Relaxed structures from a DFT study of one Cr atom on free-standing pristine monolayer 1H-MoSe2

They can include metastable forms and reference structures, such as a clean host or a free molecule. Learned potentials proposed many of the starting structures, and made any amorphous part.

A slab (CrMo27Se54, net moment 4 μB), relaxed in r2SCAN+rVV10:
82
Lattice="14.8664 8.5831 0 -14.8664 8.5831 0 0 0 17" pbc="T T F"
Se -1.654 0.954 6.003
Se -6.616 3.819 5.989
Se -3.307 3.814 5.989
Se -0.003 3.805 5.999
Se 3.304 3.805 5.999
Se 6.609 3.814 5.989
Se -11.578 6.684 6.041
Se -8.268 6.682 5.999
Se -4.959 6.677 5.984
Se -1.653 6.674 5.984
Se 1.651 6.667 5.989
Se 4.954 6.674 5.984
Se 8.26 6.677 5.984
Se 11.569 6.682 5.999
Se -13.216 9.521 6.041
Se -9.911 9.537 6.003
Se -6.608 9.539 5.989
Se -3.303 9.538 5.985
Se 0 9.535 5.989
Se 3.301 9.535 5.989
Se 6.604 9.538 5.984
Se 9.909 9.539 5.989
Se -4.949 12.402 5.989
Se -1.644 12.401 5.999
Se 1.651 12.397 6.003
Se 4.945 12.401 5.998
Se 0.013 15.267 6.041
Mo -4.96 4.771 7.644
Mo -1.657 4.772 7.648
Mo 4.958 4.772 7.648
Mo 8.261 4.771 7.644
Mo -6.604 7.631 7.648
Mo -3.305 7.629 7.642
Mo -0.002 7.626 7.644
Mo 3.303 7.626 7.644
Mo 6.606 7.629 7.641
Mo 9.905 7.631 7.648
Mo -4.953 10.492 7.644
Mo -1.654 10.485 7.648
Mo 4.955 10.485 7.647
Mo 8.254 10.492 7.644
Mo -3.312 1.911 7.653
Mo -0.02 1.912 7.669
Mo -8.263 4.77 7.654
Mo 1.651 4.766 7.655
Mo -13.216 7.629 7.715
Mo -9.899 7.644 7.669
Mo 13.2 7.644 7.669
Mo -11.545 10.495 7.669
Mo -8.254 10.494 7.653
Mo 1.651 10.483 7.653
Mo 0.004 13.333 7.669
Mo 3.297 13.333 7.669
Mo -3.303 13.353 7.655
Se -1.674 0.966 9.33
Se -6.607 3.814 9.305
Se -3.312 3.822 9.306
Se -0.01 3.831 9.315
Se 3.311 3.831 9.315
Se 6.613 3.822 9.306
Se -8.242 6.675 9.315
Se -4.953 6.677 9.303
Se -1.656 6.679 9.303
Se 1.651 6.677 9.305
Se 4.957 6.679 9.303
Se 8.254 6.677 9.303
Se 11.543 6.675 9.315
Se -9.891 9.549 9.33
Se -6.599 9.539 9.306
Se -3.306 9.533 9.303
Se -0.004 9.527 9.306
Se 3.305 9.527 9.306
Se 6.607 9.533 9.303
Se 9.9 9.539 9.306
Se -4.958 12.397 9.305
Se -1.663 12.382 9.315
Se 1.651 12.373 9.33
Se 4.964 12.382 9.315
Se 1.651 1.012 9.369
Se -11.514 6.647 9.369
Se -0.052 15.23 9.369
Cr -13.216 7.629 11.016

A slab (CrMo27Se54, net moment 4 μB), relaxed in r2SCAN+rVV10:
82
Lattice="14.8664 8.5831 0 -14.8664 8.5831 0 0 0 17" pbc="T T F"
Se -1.648 0.951 5.943
Se 1.646 0.951 5.942
Se -6.614 3.818 5.912
Se -3.308 3.819 5.913
Se -0.001 3.801 5.933
Se 3.306 3.819 5.911
Se 6.612 3.818 5.911
Se -11.576 6.683 5.932
Se -8.267 6.679 5.916
Se -4.96 6.678 5.91
Se -1.653 6.668 5.916
Se 1.65 6.668 5.916
Se 4.957 6.678 5.91
Se 8.265 6.68 5.916
Se 11.574 6.683 5.933
Se -9.907 9.537 5.912
Se -6.605 9.538 5.909
Se -3.305 9.533 5.91
Se -0.001 9.53 5.911
Se 3.303 9.533 5.91
Se 6.603 9.538 5.91
Se 9.904 9.538 5.912
Se -4.95 12.402 5.916
Se -1.655 12.393 5.912
Se 1.653 12.393 5.912
Se 4.948 12.402 5.916
Se -0.001 15.264 5.942
Mo -3.323 1.918 7.565
Mo -0.001 1.907 7.608
Mo 3.321 1.918 7.564
Mo -8.264 4.77 7.572
Mo -4.962 4.774 7.569
Mo -1.657 4.765 7.58
Mo 1.654 4.765 7.579
Mo 4.96 4.774 7.569
Mo 8.262 4.771 7.571
Mo -13.216 7.629 7.607
Mo -9.913 7.634 7.579
Mo -6.609 7.632 7.57
Mo -3.307 7.627 7.57
Mo -0.001 7.625 7.572
Mo 3.304 7.628 7.569
Mo 6.607 7.632 7.57
Mo 9.911 7.634 7.58
Mo 13.214 7.629 7.608
Mo -8.253 10.492 7.568
Mo -4.954 10.49 7.569
Mo -1.655 10.483 7.569
Mo 1.653 10.483 7.569
Mo 4.952 10.49 7.57
Mo 8.251 10.493 7.569
Mo -3.3 13.35 7.579
Mo -0.001 13.331 7.564
Mo 3.298 13.35 7.579
Se -6.613 3.817 9.227
Se -3.318 3.822 9.233
Se -0.001 3.828 9.25
Se 3.316 3.822 9.232
Se 6.61 3.817 9.226
Se -11.553 6.669 9.249
Se -8.258 6.678 9.231
Se -4.96 6.679 9.228
Se -1.655 6.677 9.231
Se 1.653 6.677 9.23
Se 4.957 6.678 9.228
Se 8.256 6.677 9.231
Se 11.55 6.669 9.25
Se -9.899 9.544 9.232
Se -6.605 9.538 9.228
Se -3.306 9.533 9.228
Se -0.001 9.532 9.227
Se 3.303 9.533 9.228
Se 6.602 9.538 9.228
Se 9.897 9.544 9.233
Se -4.956 12.395 9.23
Se -1.653 12.383 9.232
Se 1.651 12.383 9.232
Se 4.954 12.395 9.231
Se -1.673 0.965 9.275
Se 1.671 0.965 9.275
Se -0.001 15.236 9.275
Cr -14.864 8.582 11.091

A slab (CrMo27Se54, net moment 4 μB), relaxed in r2SCAN+rVV10:
82
Lattice="14.8664 8.5831 0 -14.8664 8.5831 0 0 0 17" pbc="T T F"
Se -1.619 0.95 6.039
Se -6.589 3.805 5.99
Se -3.286 3.804 6.003
Se 0.019 3.787 6.039
Se 3.324 3.804 6.003
Se -8.247 6.668 5.99
Se -4.939 6.664 5.99
Se -1.635 6.655 5.998
Se 1.672 6.655 5.999
Se 4.977 6.664 5.99
Se 8.285 6.668 5.99
Se -13.209 9.533 6.039
Se -9.899 9.531 5.998
Se -6.59 9.526 5.985
Se -3.285 9.523 5.985
Se 0.019 9.517 5.99
Se 3.323 9.523 5.985
Se 6.628 9.526 5.986
Se 9.937 9.531 5.999
Se -8.239 12.389 5.99
Se -4.935 12.387 5.986
Se -1.631 12.384 5.99
Se 1.669 12.384 5.99
Se 4.973 12.387 5.985
Se 0.019 15.246 6.003
Se -3.276 15.25 5.999
Se 3.314 15.25 5.998
Mo -8.244 4.758 7.645
Mo -6.591 7.62 7.645
Mo -3.289 7.621 7.648
Mo 3.327 7.621 7.648
Mo 6.629 7.62 7.645
Mo -8.235 10.48 7.648
Mo -4.937 10.479 7.643
Mo -1.634 10.475 7.645
Mo 1.672 10.475 7.645
Mo 4.974 10.479 7.643
Mo 8.274 10.481 7.648
Mo -6.585 13.341 7.645
Mo -3.286 13.335 7.648
Mo 3.324 13.335 7.648
Mo -3.298 1.91 7.668
Mo 0.019 1.896 7.713
Mo -4.943 4.761 7.653
Mo -1.651 4.761 7.668
Mo 1.689 4.761 7.668
Mo 4.981 4.761 7.653
Mo -9.894 7.619 7.655
Mo 0.019 7.615 7.655
Mo 9.932 7.619 7.655
Mo -11.531 10.493 7.668
Mo 0.019 13.332 7.653
Mo -1.627 16.183 7.668
Mo 1.665 16.182 7.668
Se -3.306 3.815 9.329
Se 3.343 3.815 9.329
Se -8.239 6.663 9.306
Se -4.943 6.671 9.306
Se -1.641 6.68 9.315
Se 1.679 6.68 9.315
Se 4.981 6.671 9.306
Se 8.277 6.663 9.306
Se -9.874 9.525 9.315
Se -6.585 9.526 9.304
Se -3.288 9.528 9.304
Se 0.019 9.526 9.306
Se 3.325 9.528 9.304
Se 6.622 9.526 9.304
Se 9.912 9.525 9.315
Se -8.231 12.388 9.306
Se -4.938 12.382 9.304
Se -1.635 12.377 9.307
Se 1.673 12.377 9.306
Se 4.976 12.382 9.304
Se 8.269 12.389 9.306
Se -3.294 15.232 9.315
Se 0.019 15.223 9.33
Se 3.332 15.232 9.315
Se 0.019 3.861 9.367
Se -13.146 9.496 9.367
Se 13.184 9.497 9.367
Cr 0.02 1.897 11.015

A slab (CrMo27Se54), relaxed in r2SCAN+rVV10:
82
Lattice="14.8664 8.5831 0 -14.8664 8.5831 0 0 0 17" pbc="T T F"
Se 1.635 0.945 5.946
Se -3.317 3.812 5.911
Se -0.011 3.793 5.934
Se 3.295 3.812 5.911
Se 6.602 3.812 5.908
Se -8.278 6.674 5.913
Se -4.97 6.672 5.906
Se -1.662 6.661 5.913
Se 1.64 6.661 5.913
Se 4.947 6.672 5.906
Se 8.256 6.674 5.913
Se 11.566 6.678 5.934
Se -9.919 9.532 5.911
Se -6.616 9.533 5.906
Se -3.315 9.528 5.906
Se -0.011 9.525 5.908
Se 3.293 9.528 5.906
Se 6.593 9.533 5.906
Se 9.897 9.532 5.911
Se 13.21 9.527 5.946
Se -4.959 12.397 5.913
Se -1.664 12.389 5.911
Se 1.642 12.389 5.911
Se 4.937 12.397 5.913
Se 8.243 12.395 5.908
Se -0.011 15.26 5.946
Se 3.279 15.261 5.934
Mo -0.011 1.902 7.611
Mo 3.311 1.912 7.565
Mo -4.972 4.768 7.566
Mo -1.667 4.76 7.578
Mo 1.645 4.76 7.578
Mo 4.95 4.768 7.566
Mo 8.252 4.765 7.568
Mo -9.923 7.628 7.579
Mo -6.619 7.626 7.565
Mo -3.317 7.622 7.565
Mo -0.011 7.62 7.568
Mo 3.294 7.622 7.565
Mo 6.597 7.626 7.565
Mo 9.9 7.628 7.579
Mo 13.204 7.624 7.611
Mo -8.263 10.487 7.566
Mo -4.964 10.484 7.565
Mo -1.665 10.477 7.566
Mo 1.643 10.477 7.566
Mo 4.942 10.484 7.565
Mo 8.241 10.487 7.566
Mo 11.534 10.495 7.565
Mo -3.31 13.344 7.578
Mo -0.011 13.325 7.566
Mo 3.288 13.344 7.579
Mo 6.593 13.348 7.568
Mo 1.641 16.207 7.611
Se -3.329 3.818 9.232
Se 3.307 3.818 9.232
Se 6.601 3.812 9.224
Se -8.267 6.671 9.228
Se -4.969 6.673 9.224
Se -1.666 6.673 9.227
Se 1.644 6.673 9.228
Se 4.947 6.673 9.224
Se 8.244 6.671 9.228
Se -9.907 9.539 9.232
Se -6.614 9.532 9.224
Se -3.316 9.527 9.224
Se -0.011 9.526 9.224
Se 3.294 9.527 9.224
Se 6.592 9.532 9.224
Se 9.885 9.539 9.232
Se -4.967 12.388 9.227
Se -1.664 12.375 9.232
Se 1.642 12.375 9.232
Se 4.945 12.388 9.228
Se 8.243 12.395 9.224
Se 1.661 0.96 9.278
Se -0.011 3.825 9.25
Se 11.538 6.662 9.25
Se 13.183 9.543 9.278
Se -0.011 15.229 9.279
Se 3.306 15.245 9.25
Cr 14.855 8.578 11.095

A slab (CrMo27Se54), relaxed in r2SCAN+rVV10:
82
Lattice="14.8664 8.5831 0 -14.8664 8.5831 0 0 0 17" pbc="T T F"
Se 3.313 3.811 6.147
Se -0.022 3.879 6.108
Se 1.662 6.695 6.146
Se 11.496 6.662 6.108
Se -13.164 9.519 6.116
Se -4.967 12.379 6.146
Se -1.644 12.39 6.147
Se 0.04 15.223 6.116
Se -6.59 3.804 6.203
Se -4.947 6.648 6.187
Se -11.568 6.678 6.185
Se -8.256 6.665 6.179
Se -1.659 6.665 6.176
Se 4.97 6.681 6.16
Se 8.264 6.686 6.176
Se -9.897 9.532 6.161
Se -6.602 9.518 6.163
Se -3.302 9.521 6.16
Se 0.009 9.533 6.152
Se 3.322 9.541 6.163
Se 6.635 9.542 6.187
Se -8.252 12.391 6.152
Se 1.662 12.387 6.161
Se 4.965 12.399 6.179
Se -1.649 0.951 6.261
Se -3.288 3.719 6.294
Se 10.001 9.57 6.294
Mo 0.117 1.965 7.734
Mo -1.644 16.082 7.734
Mo -8.257 4.767 7.847
Mo 1.657 4.782 7.79
Mo 4.964 4.766 7.808
Mo -13.23 7.638 7.837
Mo -9.91 7.633 7.832
Mo -6.604 7.623 7.834
Mo -3.299 7.628 7.835
Mo 0.008 7.633 7.814
Mo 3.312 7.631 7.815
Mo 6.61 7.625 7.835
Mo -11.553 10.487 7.809
Mo -8.25 10.486 7.818
Mo -4.953 10.482 7.815
Mo -1.646 10.484 7.808
Mo 1.66 10.484 7.818
Mo 4.963 10.489 7.834
Mo -6.607 13.342 7.814
Mo -3.314 13.339 7.79
Mo 0.008 13.344 7.809
Mo 3.301 13.348 7.832
Mo -4.956 4.767 7.87
Mo -1.638 4.778 7.857
Mo 9.909 7.612 7.857
Mo 8.259 10.49 7.87
Mo -3.215 1.855 8.045
Cr -0.833 0.48 9.511
Se 1.661 0.964 9.53
Se -6.616 3.819 9.524
Se 0.027 3.807 9.461
Se 3.307 3.825 9.456
Se 8.248 6.648 9.495
Se -11.567 6.678 9.485
Se -8.261 6.681 9.495
Se -4.952 6.693 9.506
Se -1.634 6.698 9.495
Se 1.659 6.672 9.467
Se 4.953 6.665 9.477
Se -9.904 9.546 9.479
Se -6.6 9.538 9.48
Se -3.296 9.543 9.476
Se 0.004 9.536 9.472
Se 3.306 9.529 9.48
Se 6.594 9.524 9.506
Se -8.257 12.393 9.472
Se -4.949 12.393 9.467
Se -1.66 12.389 9.456
Se 1.647 12.386 9.479
Se 4.949 12.395 9.495
Se -3.284 15.239 9.461
Se -0.005 15.245 9.531
Se -3.287 3.889 9.551
Se 9.855 9.484 9.551
Se -2.319 1.338 10.892

A slab (CrMo27Se54), relaxed in r2SCAN+rVV10:
82
Lattice="14.8664 8.5831 0 -14.8664 8.5831 0 0 0 17" pbc="T T F"
Se -0.001 4.017 6.734
Se -11.388 6.574 6.732
Se 11.39 6.577 6.739
Se -6.581 3.798 6.843
Se -3.293 3.828 6.843
Se 3.291 3.829 6.842
Se 6.579 3.799 6.843
Se -8.198 6.653 6.837
Se -4.936 6.677 6.835
Se -1.664 6.74 6.837
Se 1.662 6.74 6.837
Se 4.935 6.677 6.835
Se 8.198 6.653 6.839
Se -9.905 9.52 6.841
Se -6.617 9.519 6.835
Se 6.615 9.518 6.835
Se 9.904 9.519 6.844
Se -3.316 9.554 6.835
Se -0.002 9.569 6.843
Se 3.314 9.553 6.835
Se -5.006 12.357 6.839
Se -1.671 12.402 6.844
Se 1.668 12.401 6.842
Se 5.005 12.356 6.837
Se -1.64 0.95 6.896
Se 1.642 0.948 6.895
Se 0.002 15.271 6.896
Cr -0.001 0 8.499
Mo -3.341 1.928 8.501
Mo 3.338 1.928 8.497
Mo -0.001 2.336 8.497
Mo -8.225 4.748 8.499
Mo 8.222 4.748 8.5
Mo -4.936 4.777 8.499
Mo -1.649 4.843 8.498
Mo 1.647 4.844 8.499
Mo 4.933 4.777 8.499
Mo -12.844 7.416 8.494
Mo 12.842 7.415 8.506
Mo -9.849 7.589 8.498
Mo -6.577 7.619 8.499
Mo 6.575 7.619 8.5
Mo 9.847 7.589 8.502
Mo -3.311 7.662 8.499
Mo -0.001 7.671 8.499
Mo 3.309 7.662 8.499
Mo -8.263 10.468 8.499
Mo -4.981 10.469 8.5
Mo -1.671 10.505 8.5
Mo 1.669 10.505 8.499
Mo 4.979 10.469 8.499
Mo 8.261 10.468 8.5
Mo -3.371 13.317 8.502
Mo -0.001 13.31 8.5
Mo 3.369 13.318 8.498
Se 1.638 0.948 10.103
Se 13.222 9.53 10.103
Se -0.004 15.271 10.103
Se -6.581 3.799 10.156
Se -3.293 3.829 10.156
Se 3.29 3.828 10.155
Se 6.578 3.799 10.156
Se -8.2 6.653 10.16
Se -4.937 6.677 10.164
Se -1.664 6.74 10.161
Se 1.662 6.74 10.161
Se 4.934 6.677 10.164
Se 8.196 6.653 10.163
Se -9.906 9.519 10.155
Se -6.618 9.518 10.164
Se 6.615 9.519 10.164
Se 9.903 9.52 10.157
Se -3.316 9.553 10.164
Se -0.001 9.568 10.156
Se 3.314 9.554 10.164
Se -5.007 12.356 10.163
Se -1.671 12.4 10.157
Se 1.669 12.401 10.156
Se 5.004 12.357 10.16
Se -0.001 4.015 10.262
Se -11.391 6.577 10.261
Se 11.385 6.574 10.267

A slab (CrMo27Se54, net moment 4 μB), relaxed in r2SCAN+rVV10:
82
Lattice="14.8664 8.5831 0 -14.8664 8.5831 0 0 0 17" pbc="T T F"
Se -1.634 0.949 6.042
Se 1.67 0.966 6.005
Se -6.59 3.825 5.99
Se -3.286 3.817 6
Se 0.02 3.819 6
Se 3.322 3.826 5.991
Se 6.63 3.831 5.99
Se -11.552 6.694 6
Se -8.243 6.688 5.985
Se -4.937 6.685 5.984
Se -1.634 6.681 5.989
Se 1.669 6.687 5.985
Se 4.974 6.689 5.985
Se 8.283 6.694 6
Se 11.594 6.696 6.041
Se -6.589 9.55 5.984
Se -3.285 9.547 5.987
Se 0.015 9.549 5.988
Se 9.929 9.548 6.005
Se -9.894 9.551 5.99
Se 3.32 9.551 5.984
Se 6.625 9.551 5.989
Se -4.93 12.413 5.998
Se -1.635 12.411 6.004
Se 1.662 12.414 5.999
Se 4.967 12.414 5.99
Se 0.003 15.279 6.041
Mo -8.243 4.782 7.645
Mo -4.94 4.784 7.648
Mo 1.673 4.786 7.649
Mo 4.976 4.784 7.646
Mo -9.887 7.643 7.649
Mo -6.589 7.641 7.642
Mo -3.287 7.638 7.644
Mo 0.019 7.641 7.644
Mo 3.321 7.643 7.642
Mo 6.619 7.644 7.648
Mo -8.238 10.504 7.645
Mo -4.94 10.497 7.646
Mo 1.67 10.499 7.647
Mo 4.97 10.504 7.645
Mo -3.304 1.924 7.67
Mo 0.036 1.925 7.67
Mo 3.328 1.924 7.655
Mo -1.634 4.779 7.655
Mo 8.278 4.781 7.654
Mo 13.232 7.641 7.717
Mo -13.185 7.655 7.67
Mo 9.915 7.654 7.67
Mo -1.635 10.495 7.651
Mo 8.271 10.505 7.653
Mo -3.282 13.345 7.668
Mo 0.013 13.346 7.669
Mo 3.32 13.364 7.655
Se 1.69 0.977 9.331
Se -6.595 3.833 9.306
Se -3.294 3.844 9.316
Se 0.026 3.845 9.316
Se 3.327 3.834 9.308
Se 6.622 3.826 9.305
Se -11.526 6.687 9.315
Se -8.236 6.688 9.303
Se -4.94 6.691 9.303
Se -1.634 6.691 9.305
Se 1.672 6.694 9.303
Se 4.968 6.69 9.304
Se 8.257 6.687 9.315
Se -6.591 9.545 9.302
Se -3.289 9.54 9.306
Se 0.019 9.542 9.306
Se 3.322 9.547 9.303
Se -9.884 9.551 9.307
Se 6.616 9.551 9.307
Se 9.908 9.56 9.332
Se -4.948 12.393 9.315
Se -1.635 12.386 9.33
Se 1.68 12.395 9.316
Se 4.975 12.409 9.306
Se -1.634 1.024 9.371
Se 11.53 6.657 9.372
Se 0.068 15.241 9.37
Cr 13.238 7.643 11.016

A slab (CrMo27Se54), relaxed in r2SCAN+rVV10:
82
Lattice="14.8664 8.5831 0 -14.8664 8.5831 0 0 0 17" pbc="T T F"
Se -3.284 3.867 5.79
Se 9.895 9.513 5.833
Se 13.214 9.523 5.815
Se 0.045 15.238 5.814
Se 1.622 0.976 5.888
Se -6.598 3.809 5.867
Se 0.018 3.757 5.884
Se 3.314 3.808 5.898
Se -11.547 6.678 5.876
Se -8.25 6.679 5.88
Se -4.948 6.691 5.866
Se -1.626 6.677 5.871
Se 1.67 6.653 5.893
Se 4.978 6.668 5.902
Se 8.287 6.671 5.904
Se -9.911 9.541 5.891
Se -6.602 9.542 5.891
Se -3.292 9.538 5.877
Se 0.022 9.527 5.879
Se 3.324 9.52 5.891
Se 6.626 9.534 5.893
Se -8.247 12.397 5.901
Se -4.943 12.393 5.887
Se -1.639 12.39 5.87
Se 1.678 12.382 5.87
Se 4.97 12.388 5.879
Se -3.292 15.245 5.851
Mo -3.302 1.951 7.403
Mo -0.081 1.849 7.541
Mo 3.296 1.902 7.549
Mo -1.64 4.747 7.507
Mo -8.245 4.766 7.532
Mo -4.933 4.769 7.504
Mo -9.903 7.628 7.541
Mo -6.595 7.627 7.538
Mo -3.289 7.625 7.527
Mo 0.018 7.621 7.539
Mo 9.958 7.636 7.539
Mo -4.94 10.488 7.545
Mo -1.633 10.484 7.532
Mo 1.669 10.484 7.539
Mo 4.972 10.486 7.547
Mo 8.293 10.496 7.53
Mo 3.318 13.348 7.531
Mo -3.281 13.351 7.53
Mo 0.022 13.352 7.511
Mo -1.597 16.194 7.456
Mo 1.645 16.214 7.52
Mo 1.653 4.742 7.55
Mo 4.968 4.762 7.561
Mo 3.319 7.615 7.554
Mo 6.635 7.628 7.557
Mo -8.254 10.487 7.554
Mo -6.585 13.346 7.556
Se -3.267 3.78 9.148
Se 1.599 0.937 9.186
Se -6.579 3.827 9.178
Se -0.037 3.756 9.188
Se 3.304 3.801 9.215
Se -11.567 6.678 9.185
Se -8.248 6.672 9.194
Se -4.933 6.66 9.183
Se -1.638 6.652 9.178
Se 1.655 6.655 9.206
Se 4.976 6.673 9.215
Se 8.302 6.678 9.204
Se -9.917 9.528 9.207
Se -6.593 9.53 9.203
Se -3.282 9.526 9.192
Se 0.014 9.53 9.195
Se 3.316 9.532 9.204
Se 6.638 9.546 9.199
Se 9.97 9.539 9.216
Se -8.243 12.392 9.215
Se -4.922 12.398 9.204
Se -1.623 12.397 9.181
Se 1.661 12.403 9.187
Se 4.969 12.401 9.195
Se -3.221 15.291 9.2
Se 0.001 15.28 9.167
Cr 12.484 9.283 9.457
Se -1.104 1.041 11.21

A slab (CrMo27Se54), relaxed in r2SCAN+rVV10:
82
Lattice="14.8664 8.5831 0 -14.8664 8.5831 0 0 0 17" pbc="T T F"
Se 12.558 9.913 6.107
Se -3.277 3.883 7.449
Se 9.865 9.478 7.449
Cr -0.821 0.477 7.488
Se -6.606 3.813 7.477
Se 0.037 3.801 7.539
Se 3.316 3.819 7.544
Se 8.258 6.642 7.506
Se -11.557 6.671 7.516
Se -8.25 6.675 7.506
Se -4.942 6.687 7.495
Se -1.624 6.692 7.506
Se 1.669 6.666 7.534
Se 4.963 6.659 7.524
Se -13.194 9.541 7.469
Se -9.893 9.54 7.522
Se -6.59 9.532 7.521
Se -3.286 9.538 7.524
Se 0.014 9.53 7.528
Se 3.316 9.523 7.521
Se 6.604 9.518 7.495
Se -8.247 12.388 7.528
Se -4.939 12.387 7.533
Se -1.649 12.383 7.544
Se 1.657 12.379 7.522
Se 4.96 12.389 7.506
Se -3.274 15.233 7.539
Se 0.005 15.238 7.47
Mo -3.205 1.85 8.957
Mo -4.946 4.762 9.131
Mo -1.628 4.771 9.144
Mo 9.92 7.606 9.144
Mo 8.269 10.484 9.131
Mo -8.247 4.761 9.154
Mo 1.667 4.777 9.211
Mo 4.974 4.76 9.193
Mo -13.22 7.632 9.163
Mo -9.899 7.627 9.169
Mo -6.594 7.617 9.167
Mo -3.29 7.622 9.166
Mo 0.018 7.627 9.186
Mo 3.322 7.625 9.186
Mo 6.62 7.62 9.166
Mo -11.543 10.481 9.191
Mo -8.24 10.48 9.183
Mo -4.943 10.476 9.186
Mo -1.636 10.478 9.192
Mo 1.67 10.478 9.183
Mo 4.973 10.484 9.167
Mo -6.597 13.336 9.186
Mo -3.304 13.333 9.21
Mo 0.018 13.337 9.191
Mo 3.311 13.341 9.169
Mo 0.129 1.96 9.266
Mo -1.634 16.075 9.266
Se -1.638 0.945 10.738
Se -3.278 3.713 10.707
Se 10.011 9.564 10.707
Se -6.58 3.798 10.798
Se -4.937 6.642 10.814
Se -11.558 6.672 10.816
Se -8.246 6.66 10.822
Se -1.649 6.659 10.824
Se 4.98 6.675 10.841
Se 8.274 6.681 10.824
Se -9.887 9.527 10.84
Se -6.592 9.512 10.838
Se -3.292 9.515 10.841
Se 0.019 9.527 10.848
Se 3.332 9.535 10.838
Se 6.645 9.537 10.814
Se -8.242 12.385 10.848
Se 1.673 12.38 10.84
Se 4.976 12.393 10.822
Se 3.323 3.805 10.853
Se -0.012 3.873 10.893
Se 1.672 6.689 10.855
Se 11.507 6.656 10.893
Se -13.153 9.513 10.885
Se -4.957 12.373 10.855
Se -1.634 12.385 10.853
Se 0.051 15.216 10.884

A slab (CrMo27Se54, net moment 4 μB), relaxed in r2SCAN+rVV10:
82
Lattice="14.8664 8.5831 0 -14.8664 8.5831 0 0 0 17" pbc="T T F"
Cr 13.235 7.642 5.985
Se -1.633 1.023 7.633
Se 11.532 6.659 7.631
Se 0.069 15.241 7.632
Se 1.692 0.977 7.671
Se -6.595 3.833 7.694
Se -3.294 3.842 7.685
Se 0.028 3.842 7.685
Se 3.329 3.833 7.694
Se 6.625 3.826 7.695
Se -11.526 6.687 7.685
Se -8.236 6.688 7.697
Se -4.94 6.69 7.697
Se -1.633 6.688 7.695
Se 1.674 6.69 7.697
Se 4.97 6.688 7.697
Se 8.26 6.687 7.685
Se -6.59 9.544 7.697
Se -3.287 9.539 7.694
Se 0.022 9.539 7.694
Se 3.324 9.544 7.697
Se -9.883 9.551 7.694
Se 6.617 9.551 7.694
Se 9.909 9.561 7.67
Se -4.946 12.394 7.685
Se -1.632 12.385 7.671
Se 1.68 12.394 7.685
Se 4.975 12.409 7.695
Mo -3.304 1.923 9.332
Mo 0.038 1.924 9.333
Mo 3.33 1.923 9.348
Mo -1.633 4.777 9.346
Mo 8.281 4.781 9.345
Mo 13.234 7.641 9.286
Mo -13.183 7.655 9.332
Mo 9.917 7.655 9.332
Mo -1.633 10.494 9.347
Mo 8.271 10.506 9.347
Mo -3.279 13.345 9.332
Mo 0.014 13.344 9.332
Mo 3.32 13.364 9.346
Mo -8.244 4.783 9.355
Mo -4.941 4.783 9.352
Mo 1.675 4.783 9.353
Mo 4.978 4.782 9.355
Mo -9.887 7.643 9.353
Mo -6.589 7.641 9.358
Mo -3.286 7.637 9.355
Mo 0.02 7.637 9.355
Mo 3.323 7.641 9.358
Mo 6.621 7.643 9.352
Mo -8.237 10.504 9.355
Mo -4.937 10.497 9.352
Mo 1.671 10.497 9.352
Mo 4.971 10.503 9.355
Se -1.633 0.949 10.96
Se 1.672 0.966 10.998
Se -6.591 3.826 11.011
Se -3.287 3.817 11.002
Se 0.02 3.817 11.002
Se 3.326 3.826 11.011
Se 6.634 3.831 11.011
Se -11.551 6.693 11.002
Se -8.242 6.688 11.015
Se -4.937 6.685 11.015
Se -1.633 6.679 11.011
Se 1.671 6.685 11.015
Se 4.976 6.688 11.015
Se 8.286 6.693 11.001
Se 11.596 6.695 10.96
Se -6.587 9.55 11.015
Se -3.283 9.546 11.011
Se 0.017 9.546 11.011
Se 3.321 9.549 11.015
Se 9.929 9.549 10.997
Se -9.891 9.551 11.011
Se 6.625 9.551 11.011
Se -4.928 12.413 11.001
Se -1.633 12.408 10.997
Se 1.662 12.412 11.002
Se 4.967 12.413 11.011
Se 0.005 15.278 10.961
